Relaxed point defects in Hf7ZrO16 (P-1)

Each is one defect in a periodic cell, named by the atoms that it adds and removes. Nearby atoms may have rearranged, and its site needn't be the most stable one. Unless it was free, the lattice is the bulk crystal's, which may come from another functional.

Cr in place of one Zr atom (CrHf28O64Zr3, charge +2), loosely relaxed in r2SCAN:
96
Lattice="5.1109 -3.9382 -7.9499 -6.3198 -8.2262 0.003 -5.5709 4.271 -7.9427" pbc="T T T"
O -1.161 -1.16 -15.071
O -4.475 -5.195 -14.967
O -7.035 -5.937 -13.98
O -3.517 -1.93 -13.936
Hf -3.539 -3.971 -13.635
Hf -0.442 0.114 -13.638
O -2.502 -5.717 -13.036
O 0.63 -1.623 -13.035
Hf -3.312 -0.964 -12.153
Hf -6.643 -5.052 -12.114
O -5.673 -7.07 -12.001
O -4.578 -4.714 -11.911
O -2.433 -3.012 -11.922
O -1.313 -0.684 -11.791
Hf -3.579 -6.796 -11.691
Hf -0.363 -2.737 -11.634
O -1.628 -7.46 -11.076
O 1.553 -3.373 -11.063
O -6.99 -3.31 -11.103
O -3.855 0.748 -11.124
O -7.67 -6.111 -10.799
O -4.463 -1.976 -10.82
Hf -6.515 -7.841 -10.185
Hf -3.376 -3.709 -10.172
O -6.479 0.065 -10.065
O -4.329 -8.193 -10.045
O -1.08 -4.139 -9.953
O -9.652 -4.048 -10.028
O -3.117 -5.771 -9.891
O 0.075 -1.703 -9.784
Hf -0.898 -6.218 -9.68
Zr -6.194 -2.045 -9.674
Hf -3.055 2.03 -9.671
Zr 2.3 -2.08 -9.647
O 0.261 -7.876 -9.099
O -5.113 -3.799 -9.085
O -1.948 0.306 -9.104
O 3.446 -3.79 -9.042
O -5.803 -6.523 -8.82
O -2.607 -2.467 -8.775
Hf -3.861 -7.179 -8.228
Hf -0.641 -3.076 -8.189
Hf -9.171 -2.987 -8.175
Hf -5.979 1.067 -8.209
O -8.235 -5.087 -8.088
O -5.034 -0.991 -8.058
O -2.899 -9.244 -8.032
O -1.819 -6.955 -7.944
O -3.904 1.305 -7.864
O 1.418 -2.905 -7.811
O -7.087 -2.789 -7.811
Hf -0.808 -8.885 -7.714
O 0.192 -5.214 -7.736
Hf -6.156 -4.856 -7.689
Hf -2.96 -0.753 -7.692
Hf 2.422 -4.876 -7.596
O -4.204 -5.499 -7.081
O -1.035 -1.426 -7.066
O -4.893 -8.264 -6.838
O -1.754 -4.225 -6.84
O -10.182 -4.058 -6.801
O -6.985 -0.025 -6.831
Hf -3.732 -9.937 -6.221
Zr -9.077 -5.85 -6.228
Hf -5.909 -1.736 -6.231
O -6.865 -6.24 -6.072
Cr -0.757 -5.685 -6.147
O -3.72 -2.141 -6.076
O -0.262 -7.348 -6.025
O -2.463 0.257 -5.862
O -5.644 -3.825 -5.848
O 2.955 -3.758 -5.817
Hf -3.505 -4.18 -5.708
Hf -0.265 -0.108 -5.696
O -2.225 -5.914 -5.235
O 0.839 -1.865 -5.129
O 0.097 -4.767 -5.027
O -2.987 -8.619 -4.845
O -8.303 -4.543 -4.84
O -5.139 -0.454 -4.837
Hf -6.389 -5.206 -4.248
Hf -3.217 -1.099 -4.246
O -5.446 -7.266 -4.086
O -2.252 -3.167 -4.125
O -4.236 -5.001 -3.916
O -1.118 -0.856 -3.846
Hf -0.193 -2.815 -3.676
Hf -3.392 -7.021 -3.642
O -7.416 -6.274 -2.859
O -4.241 -2.159 -2.843
Hf -6.314 -7.948 -2.221
Hf -3.128 -3.84 -2.247
O -2.856 -5.923 -1.869
O 0.339 -1.826 -1.911
O -5.531 -6.62 -0.87
O -2.371 -2.58 -0.841

Cr in place of one Zr atom (CrHf28O64Zr3, charge -2, atomic moments summing to 3.5 μB), loosely relaxed in r2SCAN:
96
Lattice="5.1109 -3.9382 -7.9499 -6.3198 -8.2262 0.003 -5.5709 4.271 -7.9427" pbc="T T T"
O -4.387 -5.317 -15.044
O -1.216 -1.202 -15.036
O -7.09 -6.063 -14.021
O -3.715 -1.963 -14.022
Hf -3.655 -3.994 -13.651
Hf -0.496 0.08 -13.643
O -2.512 -5.73 -13.038
O 0.637 -1.623 -13.018
Hf -6.578 -5.003 -12.224
Hf -3.487 -0.912 -12.218
O -5.645 -7.055 -12.042
O -2.483 -2.984 -12.001
O -4.502 -4.764 -11.799
O -1.35 -0.661 -11.812
Hf -3.554 -6.787 -11.652
Hf -0.421 -2.703 -11.639
O 1.517 -3.371 -11.053
O -1.627 -7.455 -11.05
O -6.983 -3.39 -11.027
O -3.784 0.75 -11.002
O -7.657 -6.106 -10.834
O -4.486 -2.006 -10.813
Hf -6.53 -7.799 -10.218
Hf -3.352 -3.694 -10.196
O -4.318 -8.179 -10.052
O -9.657 -4.091 -10.033
O -1.153 -4.085 -10.033
O -6.491 0.04 -10.038
O -3.078 -5.767 -9.832
O 0.076 -1.669 -9.818
Zr -6.202 -2.063 -9.676
Zr 2.289 -2.075 -9.653
Hf -3.03 2.056 -9.669
Hf -0.853 -6.173 -9.623
O 0.289 -7.882 -9.067
O 3.419 -3.791 -9.05
O -5.051 -3.777 -9.036
O -1.884 0.356 -9.038
O -5.768 -6.499 -8.839
O -2.588 -2.384 -8.833
Hf -3.824 -7.181 -8.224
Hf -0.663 -3.1 -8.18
Hf -9.17 -3.045 -8.215
Hf -5.995 1.073 -8.215
O -8.201 -5.087 -8.064
O 0.281 -5.114 -8.089
O -2.893 -9.247 -8.038
O -1.786 -7.014 -7.952
O -5.033 -0.978 -8.048
O -7.067 -2.811 -7.821
O 1.411 -2.819 -7.793
O -3.898 1.303 -7.846
Hf -0.776 -8.912 -7.664
Hf -6.111 -4.846 -7.675
Hf -2.946 -0.738 -7.68
Hf 2.317 -4.878 -7.635
O -4.189 -5.518 -7.066
O -1.017 -1.393 -7.052
O -7.039 -0.035 -6.858
O -4.883 -8.247 -6.846
O -10.211 -4.113 -6.831
O -1.76 -4.088 -6.844
Cr -0.79 -5.803 -6.266
Hf -3.733 -9.949 -6.223
Zr -9.076 -5.838 -6.218
Hf -5.92 -1.717 -6.229
O -6.853 -6.228 -6.061
O -3.715 -2.111 -6.064
O -0.254 -7.951 -5.859
O -5.625 -3.816 -5.849
O 2.899 -3.786 -5.849
O -2.466 0.284 -5.849
Hf -3.401 -4.223 -5.687
Hf -0.249 -0.094 -5.681
O 0.902 -1.751 -5.054
O -2.328 -5.883 -5.029
O -2.962 -8.636 -4.868
O -5.158 -0.424 -4.851
O -8.304 -4.524 -4.841
O 0.267 -4.468 -4.847
Hf -6.37 -5.183 -4.228
Hf -3.216 -1.099 -4.243
O -5.43 -7.232 -4.076
O -2.27 -3.117 -4.082
O -1.133 -0.817 -3.864
O -4.313 -4.924 -3.833
Hf -3.338 -6.974 -3.712
Hf -0.148 -2.908 -3.728
O -7.428 -6.274 -2.866
O -4.27 -2.161 -2.868
Hf -3.135 -3.852 -2.26
Hf -6.31 -7.984 -2.237
O -2.853 -5.943 -1.878
O 0.328 -1.828 -1.871
O -5.537 -6.675 -0.874
O -2.363 -2.564 -0.882

Cr in place of one Zr atom (CrHf56O128Zr7, atomic moments summing to 1.8 μB), relaxed in r2SCAN:
192
Lattice="10.6818 -8.2092 -0.0072 11.4307 4.288 -7.9529 1.2089 12.1643 7.9469" pbc="T T T"
O 18.443 0.005 -6.847
O 13.097 4.126 -6.846
Hf 19.587 -1.693 -6.241
Zr 14.239 2.404 -6.237
O 16.462 2.014 -6.079
O 11.12 6.142 -6.07
O 19.888 -3.783 -5.858
O 14.53 0.298 -5.863
Hf 16.746 -0.077 -5.698
Hf 11.406 4.048 -5.693
O 17.884 -1.768 -5.088
O 12.522 2.338 -5.078
O 11.846 -0.414 -4.856
O 20.349 -0.391 -4.874
O 15.019 3.712 -4.853
O 17.204 -4.502 -4.85
Hf 16.946 3.047 -4.254
Hf 11.634 7.181 -4.271
Hf 13.781 -1.077 -4.248
Hf 8.46 3.046 -4.24
O 14.725 -3.103 -4.089
O 9.405 0.991 -4.077
O 17.89 1.003 -4.094
O 12.561 5.119 -4.101
O 15.874 -0.814 -3.87
O 10.538 3.3 -3.862
O 19.064 3.277 -3.897
O 13.707 7.412 -3.857
Hf 16.827 -2.839 -3.708
Hf 11.482 1.25 -3.702
Hf 19.971 1.235 -3.715
Hf 14.65 5.381 -3.713
O 13.416 0.592 -3.117
O 8.089 4.708 -3.098
O 16.591 4.707 -3.1
O 11.223 8.824 -3.117
O 7.409 1.959 -2.873
O 15.901 1.964 -2.885
O 10.567 6.089 -2.882
O 19.053 6.069 -2.887
O 13.728 10.183 -2.884
O 12.735 -2.124 -2.84
Hf 13.859 -3.833 -2.256
Hf 17.01 0.263 -2.251
Hf 11.691 4.387 -2.268
Hf 20.185 4.384 -2.261
Hf 14.854 8.477 -2.252
Hf 8.532 0.26 -2.247
O 10.76 -0.133 -2.072
O 5.396 4.003 -2.102
O 13.896 4.004 -2.102
O 8.566 8.102 -2.117
O 17.07 8.092 -2.091
O 11.715 12.22 -2.121
O 14.143 -5.927 -1.888
O 8.824 -1.817 -1.863
O 17.333 -1.812 -1.893
O 11.965 2.287 -1.874
O 20.464 2.299 -1.895
O 15.149 6.396 -1.879
Hf 11.031 -2.214 -1.669
Zr 5.683 1.896 -1.724
Zr 14.187 1.887 -1.726
Hf 8.866 6.006 -1.732
Hf 17.354 6.006 -1.724
Zr 12.013 10.118 -1.734
O 12.158 -3.908 -1.107
O 6.828 0.173 -1.106
O 15.322 0.174 -1.102
O 9.989 4.3 -1.121
O 18.489 4.304 -1.116
O 13.149 8.399 -1.109
O 11.469 -6.634 -0.875
O 6.117 -2.553 -0.878
O 14.631 -2.546 -0.879
O 9.292 1.541 -0.859
O 17.795 1.567 -0.89
O 12.451 5.671 -0.875
O 20.952 5.68 -0.889
O 15.614 9.779 -0.879
Hf 8.072 -3.199 -0.256
Hf 2.711 0.915 -0.267
Hf 11.243 0.9 -0.255
Hf 5.896 5.018 -0.268
Hf 14.389 5.016 -0.271
Hf 9.054 9.126 -0.273
Hf 17.553 9.129 -0.271
Hf 12.208 13.239 -0.275
O 9.032 -5.215 -0.094
O 3.667 -1.143 -0.14
O 6.85 2.977 -0.108
O 15.339 2.979 -0.102
O 10.005 7.093 -0.134
O 18.509 7.092 -0.128
O 13.158 11.205 -0.104
O 12.108 -1.177 0.019
O 4.814 1.143 0.124
O 13.313 1.121 0.117
O 7.99 5.259 0.089
O 16.485 5.256 0.091
O 11.14 9.373 0.123
O 19.646 9.381 0.121
O 14.293 13.484 0.074
O 10.146 -2.915 0.158
Hf 11.128 -4.922 0.315
Hf 5.752 -0.888 0.261
Hf 14.243 -0.922 0.311
Hf 8.933 3.228 0.257
Hf 17.433 3.225 0.261
Hf 12.092 7.336 0.267
Hf 20.598 7.346 0.265
Hf 15.248 11.444 0.257
O 7.693 -1.535 0.881
O 2.373 2.58 0.883
O 10.869 2.571 0.87
O 5.562 6.694 0.855
O 14.031 6.679 0.878
O 8.696 10.791 0.871
O 17.193 10.8 0.862
O 11.854 14.899 0.875
O 4.848 3.923 1.09
O 13.333 3.932 1.098
O 8.001 8.067 1.108
O 16.492 8.065 1.102
O 11.156 12.158 1.1
O 10.166 -0.144 1.153
Cr 11.097 -1.699 1.733
Hf 5.956 2.243 1.715
Hf 14.476 2.234 1.71
Zr 9.137 6.345 1.721
Zr 17.638 6.348 1.723
Hf 12.29 10.457 1.715
O 8.174 1.841 1.871
O 3.08 5.932 1.881
O 11.356 5.958 1.878
O 6.007 10.057 1.873
O 14.497 10.063 1.871
O 9.185 14.169 1.883
O 11.653 -3.898 2.103
O 6.25 0.147 2.102
O 14.771 0.163 2.098
O 9.428 4.234 2.094
O 17.931 4.242 2.093
O 12.584 8.369 2.097
Hf 6.295 7.971 2.249
Hf 8.425 -0.221 2.253
Hf 3.135 3.895 2.253
Hf 11.637 3.866 2.25
Hf 14.792 7.98 2.252
Hf 9.462 12.078 2.259
O 9.627 -1.969 2.763
O 12.751 2.136 2.831
O 4.271 2.165 2.872
O 7.425 6.276 2.878
O 15.917 6.28 2.873
O 10.592 10.386 2.87
O 12.008 -0.693 2.957
O 6.744 3.53 3.09
O 15.23 3.528 3.087
O 9.913 7.66 3.106
Hf 8.675 2.87 3.698
Hf 3.362 6.925 3.671
Hf 11.845 7.003 3.71
Hf 6.496 11.08 3.699
O 9.615 0.813 3.846
O 4.302 4.911 3.899
O 12.785 4.938 3.854
O 7.442 9.053 3.865
O 10.77 3.11 4.076
O 5.424 7.218 4.078
O 13.922 7.247 4.083
O 8.59 11.343 4.091
Hf 11.698 1.089 4.211
Hf 6.374 5.183 4.247
Hf 14.864 5.194 4.24
Hf 9.541 9.317 4.256
O 2.927 8.622 4.789
O 6.119 12.738 4.845
O 8.311 4.523 4.851
O 11.474 8.658 4.875
O 10.793 5.901 5.063
O 5.423 9.999 5.06
Hf 11.926 4.223 5.703
Hf 6.568 8.316 5.689
O 8.784 7.95 5.853
O 3.433 12.025 5.852
O 12.203 2.112 6.034
O 6.858 6.227 6.069
Zr 9.086 5.848 6.227
Hf 3.718 9.92 6.195
O 10.227 4.123 6.846
O 4.85 8.229 6.814

Cr in place of one Zr atom (CrHf56O128Zr7, charge -1, atomic moments summing to 2.7 μB), relaxed in r2SCAN:
192
Lattice="10.6818 -8.2092 -0.0072 11.4307 4.288 -7.9529 1.2089 12.1643 7.9469" pbc="T T T"
O 18.445 0.003 -6.85
O 13.099 4.126 -6.847
Hf 19.592 -1.689 -6.239
Zr 14.244 2.407 -6.234
O 16.463 2.015 -6.079
O 11.121 6.134 -6.075
O 19.886 -3.781 -5.857
O 14.535 0.297 -5.86
Hf 16.753 -0.072 -5.694
Hf 11.408 4.047 -5.694
O 17.888 -1.767 -5.086
O 12.527 2.34 -5.076
O 17.207 -4.5 -4.853
O 11.851 -0.41 -4.86
O 20.354 -0.394 -4.872
O 15.018 3.719 -4.852
Hf 16.951 3.054 -4.251
Hf 11.631 7.181 -4.272
Hf 13.785 -1.075 -4.249
Hf 8.463 3.047 -4.242
O 14.734 -3.104 -4.093
O 9.405 0.996 -4.085
O 17.895 1.006 -4.094
O 12.561 5.12 -4.1
O 15.878 -0.812 -3.869
O 10.541 3.301 -3.862
O 19.025 3.309 -3.858
O 13.706 7.412 -3.858
Hf 16.831 -2.838 -3.706
Hf 11.483 1.251 -3.701
Hf 19.986 1.266 -3.726
Hf 14.651 5.388 -3.712
O 13.417 0.588 -3.113
O 8.091 4.707 -3.096
O 16.585 4.713 -3.096
O 11.224 8.803 -3.095
O 12.733 -2.139 -2.864
O 7.412 1.958 -2.877
O 15.903 1.966 -2.883
O 10.565 6.081 -2.885
O 19.052 6.084 -2.876
O 13.728 10.174 -2.871
Hf 13.865 -3.833 -2.257
Hf 8.538 0.261 -2.25
Hf 11.691 4.386 -2.264
Hf 20.186 4.388 -2.265
Hf 14.854 8.483 -2.254
Hf 17.018 0.265 -2.25
O 10.75 -0.127 -2.094
O 5.401 3.996 -2.106
O 13.896 4.008 -2.102
O 8.556 8.094 -2.098
O 17.067 8.097 -2.092
O 11.71 12.22 -2.107
O 14.147 -5.927 -1.889
O 8.827 -1.819 -1.864
O 17.332 -1.816 -1.895
O 11.97 2.286 -1.879
O 20.463 2.3 -1.886
O 15.147 6.402 -1.877
Hf 11.044 -2.202 -1.673
Zr 5.689 1.895 -1.722
Zr 14.189 1.889 -1.723
Hf 8.867 6.008 -1.73
Hf 17.354 6.01 -1.724
Zr 12.01 10.117 -1.737
O 12.165 -3.91 -1.109
O 6.836 0.173 -1.106
O 15.324 0.177 -1.105
O 9.995 4.3 -1.112
O 18.49 4.315 -1.107
O 13.154 8.4 -1.099
O 11.472 -6.644 -0.882
O 6.12 -2.554 -0.884
O 14.641 -2.543 -0.891
O 9.302 1.549 -0.872
O 17.794 1.572 -0.888
O 12.453 5.675 -0.877
O 20.95 5.683 -0.883
O 15.617 9.783 -0.878
Hf 8.071 -3.199 -0.26
Hf 2.717 0.911 -0.269
Hf 11.245 0.877 -0.25
Hf 5.897 5.018 -0.268
Hf 14.391 5.018 -0.273
Hf 9.052 9.122 -0.275
Hf 17.555 9.134 -0.272
Hf 12.212 13.244 -0.284
O 9.033 -5.22 -0.097
O 12.162 -1.152 -0.088
O 3.671 -1.139 -0.135
O 6.857 2.973 -0.108
O 15.345 2.987 -0.104
O 10.01 7.09 -0.132
O 18.508 7.099 -0.126
O 13.162 11.207 -0.102
O 10.148 -2.928 0.145
O 4.82 1.142 0.122
O 13.318 1.148 0.127
O 7.993 5.257 0.088
O 16.484 5.264 0.096
O 11.141 9.373 0.126
O 19.647 9.383 0.119
O 14.299 13.484 0.084
Hf 11.132 -4.939 0.303
Hf 5.762 -0.889 0.263
Hf 14.232 -0.914 0.302
Hf 8.94 3.218 0.262
Hf 17.436 3.229 0.261
Hf 12.094 7.336 0.27
Hf 20.6 7.348 0.261
Hf 15.252 11.448 0.256
O 7.69 -1.544 0.881
O 2.38 2.575 0.875
O 10.873 2.556 0.881
O 5.568 6.688 0.852
O 14.033 6.68 0.881
O 8.697 10.79 0.873
O 17.195 10.801 0.868
O 11.854 14.902 0.877
O 10.153 -0.174 1.11
O 4.85 3.916 1.084
O 13.336 3.939 1.096
O 8.002 8.066 1.109
O 16.493 8.068 1.101
O 11.16 12.16 1.099
Cr 11.073 -1.797 1.66
Hf 5.969 2.236 1.716
Hf 14.477 2.236 1.709
Zr 9.138 6.344 1.721
Zr 17.64 6.35 1.722
Hf 12.292 10.459 1.713
O 8.182 1.838 1.875
O 3.076 5.927 1.858
O 11.36 5.957 1.882
O 6.012 10.061 1.874
O 14.502 10.065 1.87
O 9.185 14.172 1.881
O 11.649 -3.921 2.094
O 6.256 0.143 2.099
O 14.781 0.167 2.086
O 9.43 4.237 2.092
O 17.936 4.245 2.094
O 12.588 8.371 2.099
Hf 3.138 3.898 2.249
Hf 6.286 7.967 2.25
Hf 8.457 -0.25 2.264
Hf 11.64 3.859 2.254
Hf 14.794 7.982 2.252
Hf 9.467 12.079 2.254
O 9.581 -1.935 2.869
O 4.275 2.166 2.869
O 12.775 2.162 2.852
O 7.425 6.274 2.876
O 15.921 6.285 2.875
O 10.596 10.388 2.871
O 12.057 -0.64 3.019
O 6.743 3.532 3.089
O 15.243 3.538 3.081
O 9.914 7.66 3.106
Hf 8.682 2.865 3.696
Hf 3.303 6.942 3.654
Hf 11.847 7.002 3.714
Hf 6.498 11.08 3.7
O 9.61 0.828 3.855
O 4.294 4.909 3.891
O 12.79 4.943 3.855
O 7.445 9.056 3.863
O 10.771 3.116 4.071
O 5.417 7.222 4.073
O 13.928 7.246 4.082
O 8.594 11.344 4.089
Hf 11.72 1.026 4.175
Hf 6.363 5.19 4.242
Hf 14.866 5.193 4.238
Hf 9.545 9.316 4.255
O 8.306 4.526 4.847
O 2.953 8.626 4.818
O 6.125 12.741 4.846
O 11.475 8.656 4.874
O 10.794 5.899 5.062
O 5.426 10.004 5.062
Hf 11.926 4.201 5.69
Hf 6.563 8.314 5.68
O 8.784 7.947 5.849
O 3.442 12.026 5.847
O 12.209 2.109 6.043
O 6.854 6.228 6.069
Zr 9.085 5.844 6.221
Hf 3.718 9.926 6.203
O 10.228 4.122 6.843
O 4.861 8.236 6.826

Cr in place of one Zr atom (CrHf56O128Zr7, charge +1, atomic moments summing to 1 μB), relaxed in r2SCAN:
192
Lattice="10.6818 -8.2092 -0.0072 11.4307 4.288 -7.9529 1.2089 12.1643 7.9469" pbc="T T T"
O 18.442 0.016 -6.847
O 13.096 4.152 -6.843
Hf 19.581 -1.681 -6.243
Zr 14.234 2.411 -6.243
O 16.455 2.024 -6.08
O 11.137 6.192 -6.059
O 19.905 -3.762 -5.861
O 14.529 0.305 -5.87
Hf 16.743 -0.071 -5.703
Hf 11.408 4.067 -5.691
O 17.88 -1.762 -5.094
O 12.518 2.352 -5.085
O 17.208 -4.496 -4.853
O 11.845 -0.407 -4.861
O 20.341 -0.384 -4.86
O 15.014 3.723 -4.857
Hf 13.782 -1.07 -4.254
Hf 16.932 3.052 -4.252
Hf 8.463 3.054 -4.238
Hf 11.601 7.176 -4.236
O 14.728 -3.099 -4.096
O 9.405 0.997 -4.073
O 17.883 1.01 -4.094
O 12.556 5.129 -4.091
O 15.874 -0.808 -3.872
O 10.542 3.31 -3.859
O 19.068 3.278 -3.908
O 13.676 7.454 -3.912
Hf 16.829 -2.834 -3.712
Hf 19.952 1.232 -3.695
Hf 11.483 1.255 -3.713
Hf 14.645 5.397 -3.732
O 13.417 0.605 -3.127
O 8.097 4.722 -3.103
O 16.588 4.721 -3.113
O 11.223 8.851 -3.129
O 7.414 1.972 -2.869
O 15.899 1.973 -2.882
O 10.574 6.1 -2.869
O 19.064 6.062 -2.904
O 13.736 10.209 -2.902
O 12.743 -2.111 -2.842
Hf 13.863 -3.819 -2.262
Hf 8.522 0.262 -2.252
Hf 17.008 0.269 -2.253
Hf 11.696 4.378 -2.263
Hf 20.187 4.393 -2.259
Hf 14.854 8.486 -2.256
O 10.772 -0.134 -2.074
O 5.401 4.013 -2.103
O 13.891 4.005 -2.107
O 8.573 8.109 -2.119
O 17.076 8.09 -2.091
O 11.726 12.238 -2.127
O 14.142 -5.912 -1.885
O 8.811 -1.806 -1.885
O 17.339 -1.804 -1.894
O 11.958 2.279 -1.863
O 20.469 2.314 -1.897
O 15.131 6.408 -1.905
Hf 11.024 -2.215 -1.692
Zr 5.682 1.905 -1.728
Zr 14.188 1.89 -1.728
Hf 8.86 6.008 -1.723
Hf 17.354 6.011 -1.735
Zr 12.022 10.132 -1.738
O 12.155 -3.901 -1.128
O 6.814 0.181 -1.111
O 15.324 0.181 -1.109
O 9.991 4.293 -1.118
O 18.492 4.31 -1.129
O 13.142 8.403 -1.13
O 11.468 -6.598 -0.872
O 6.103 -2.544 -0.881
O 14.632 -2.546 -0.869
O 17.799 1.572 -0.894
O 12.449 5.672 -0.878
O 20.961 5.692 -0.898
O 15.61 9.779 -0.885
O 9.292 1.517 -0.846
Hf 8.057 -3.191 -0.27
Hf 2.702 0.947 -0.256
Hf 11.256 0.89 -0.274
Hf 5.904 5.029 -0.274
Hf 14.385 5.018 -0.279
Hf 9.06 9.14 -0.273
Hf 17.555 9.131 -0.275
Hf 12.206 13.247 -0.257
O 9.017 -5.219 -0.1
O 3.66 -1.132 -0.145
O 6.853 2.98 -0.107
O 15.334 2.983 -0.098
O 10.008 7.097 -0.139
O 18.514 7.094 -0.133
O 13.159 11.213 -0.107
O 10.114 -2.924 0.097
O 12.118 -1.199 0.056
O 13.313 1.11 0.115
O 4.802 1.161 0.129
O 7.996 5.262 0.089
O 16.481 5.264 0.07
O 11.146 9.382 0.114
O 19.645 9.384 0.123
O 14.294 13.494 0.068
Hf 11.106 -4.883 0.292
Hf 5.739 -0.88 0.255
Hf 14.26 -0.916 0.312
Hf 8.935 3.215 0.252
Hf 17.432 3.234 0.252
Hf 12.094 7.341 0.26
Hf 20.599 7.356 0.265
Hf 15.249 11.449 0.252
O 5.585 6.717 0.838
O 7.679 -1.527 0.876
O 10.858 2.522 0.89
O 2.333 2.632 0.913
O 14.033 6.685 0.865
O 8.696 10.804 0.863
O 17.192 10.81 0.851
O 11.858 14.912 0.876
O 10.143 -0.273 1.098
O 4.862 3.937 1.095
O 13.323 3.927 1.094
O 8.017 8.078 1.107
O 16.495 8.072 1.099
O 11.157 12.167 1.1
Hf 5.957 2.248 1.712
Hf 14.476 2.237 1.711
Zr 9.148 6.345 1.718
Zr 17.639 6.356 1.717
Hf 12.289 10.46 1.712
Cr 11.092 -1.712 1.776
O 8.177 1.829 1.866
O 3.163 5.969 1.912
O 11.358 5.954 1.872
O 6.011 10.07 1.866
O 14.497 10.068 1.866
O 9.191 14.181 1.883
O 11.621 -3.669 2.023
O 6.243 0.151 2.101
O 14.78 0.174 2.115
O 9.439 4.224 2.085
O 17.926 4.253 2.083
O 12.585 8.371 2.088
Hf 3.156 3.938 2.239
Hf 11.637 3.861 2.246
Hf 6.319 7.987 2.236
Hf 14.793 7.984 2.246
Hf 8.391 -0.222 2.251
Hf 9.459 12.088 2.254
O 9.608 -1.98 2.744
O 12.726 2.101 2.819
O 11.951 -0.811 2.9
O 4.269 2.191 2.867
O 7.431 6.277 2.87
O 15.914 6.282 2.863
O 10.587 10.394 2.859
O 6.756 3.528 3.087
O 15.216 3.527 3.091
O 9.914 7.662 3.1
Hf 8.678 2.871 3.689
Hf 3.45 6.935 3.696
Hf 11.845 7.009 3.698
Hf 6.494 11.092 3.693
O 9.645 0.801 3.817
O 12.782 4.936 3.849
O 4.326 4.918 3.917
O 7.44 9.062 3.86
O 10.772 3.119 4.093
O 5.451 7.224 4.08
O 13.922 7.25 4.078
O 8.583 11.355 4.079
Hf 6.401 5.18 4.249
Hf 14.863 5.205 4.237
Hf 9.538 9.326 4.241
Hf 11.69 1.158 4.279
O 8.324 4.52 4.846
O 2.909 8.637 4.766
O 6.115 12.752 4.838
O 11.474 8.671 4.854
O 10.797 5.918 5.067
O 5.423 10.006 5.056
Hf 11.928 4.26 5.714
Hf 6.575 8.325 5.686
O 8.78 7.959 5.847
O 3.428 12.05 5.867
O 12.208 2.137 6.04
O 6.866 6.23 6.068
Zr 9.083 5.855 6.229
Hf 3.728 9.938 6.196
O 10.232 4.136 6.85
O 4.84 8.23 6.793

Cr in place of one Zr atom (CrHf28O64Zr3, charge +2), loosely relaxed in HSE06:
96
Lattice="5.1109 -3.9382 -7.9499 -6.3198 -8.2262 0.003 -5.5709 4.271 -7.9427" pbc="T T T"
O -1.16 -1.149 -15.079
O -4.483 -5.174 -14.973
O -7.03 -5.922 -13.97
O -3.5 -1.923 -13.918
Hf -3.526 -3.97 -13.636
Hf -0.437 0.111 -13.637
O -2.513 -5.722 -13.052
O 0.626 -1.626 -13.05
Hf -6.652 -5.061 -12.097
Hf -3.289 -0.967 -12.14
O -5.675 -7.071 -11.991
O -4.582 -4.709 -11.932
O -2.43 -3.009 -11.907
O -1.3 -0.688 -11.79
Hf -3.576 -6.799 -11.695
Hf -0.355 -2.738 -11.633
O -1.627 -7.451 -11.098
O 1.557 -3.364 -11.076
O -6.988 -3.301 -11.109
O -3.862 0.753 -11.135
O -7.664 -6.115 -10.78
O -4.457 -1.971 -10.81
Hf -6.513 -7.847 -10.181
Hf -3.377 -3.707 -10.167
O -6.477 0.068 -10.058
O -4.336 -8.199 -10.036
O -9.65 -4.039 -10.019
O -3.121 -5.77 -9.911
O -1.079 -4.139 -9.947
O 0.083 -1.712 -9.788
Hf -0.902 -6.221 -9.685
Zr -6.19 -2.049 -9.672
Hf -3.054 2.028 -9.668
Zr 2.3 -2.088 -9.643
O 0.251 -7.888 -9.124
O -5.123 -3.799 -9.099
O 3.433 -3.792 -9.054
O -1.959 0.299 -9.115
O -5.81 -6.533 -8.809
O -2.61 -2.474 -8.766
Hf -3.869 -7.183 -8.23
Hf -0.646 -3.084 -8.186
Hf -9.171 -2.981 -8.172
Hf -5.982 1.07 -8.205
O -8.241 -5.087 -8.077
O -5.036 -0.989 -8.054
O -2.912 -9.261 -8.023
O -1.833 -6.986 -7.992
O -3.901 1.304 -7.869
O 1.421 -2.913 -7.814
O -7.083 -2.79 -7.82
Hf -0.815 -8.887 -7.728
O 0.179 -5.212 -7.72
Hf -6.153 -4.857 -7.691
Hf -2.956 -0.756 -7.691
Hf 2.423 -4.878 -7.588
O -4.207 -5.49 -7.1
O -1.03 -1.411 -7.082
O -4.882 -8.257 -6.818
O -1.749 -4.221 -6.837
O -10.17 -4.052 -6.787
O -6.973 -0.024 -6.824
Hf -3.736 -9.935 -6.211
Zr -9.078 -5.849 -6.228
Hf -5.908 -1.736 -6.234
O -0.262 -7.294 -6.064
O -6.872 -6.239 -6.064
Cr -0.755 -5.673 -6.137
O -3.723 -2.14 -6.069
O -5.641 -3.829 -5.857
O -2.461 0.257 -5.868
O 2.967 -3.755 -5.819
Hf -3.498 -4.184 -5.718
Hf -0.265 -0.111 -5.694
O -2.217 -5.906 -5.268
O 0.826 -1.868 -5.134
O 0.086 -4.8 -5.044
O -2.99 -8.632 -4.822
O -8.307 -4.557 -4.831
O -5.141 -0.463 -4.828
Hf -6.393 -5.209 -4.25
Hf -3.22 -1.1 -4.244
O -5.454 -7.264 -4.073
O -2.251 -3.16 -4.114
O -4.224 -5.015 -3.934
O -1.118 -0.854 -3.847
Hf -0.197 -2.792 -3.656
Hf -3.392 -7.026 -3.634
O -7.411 -6.264 -2.841
O -4.235 -2.158 -2.836
Hf -6.319 -7.941 -2.219
Hf -3.128 -3.833 -2.246
O -2.849 -5.922 -1.872
O 0.345 -1.819 -1.909
O -5.532 -6.632 -0.857
O -2.371 -2.587 -0.829
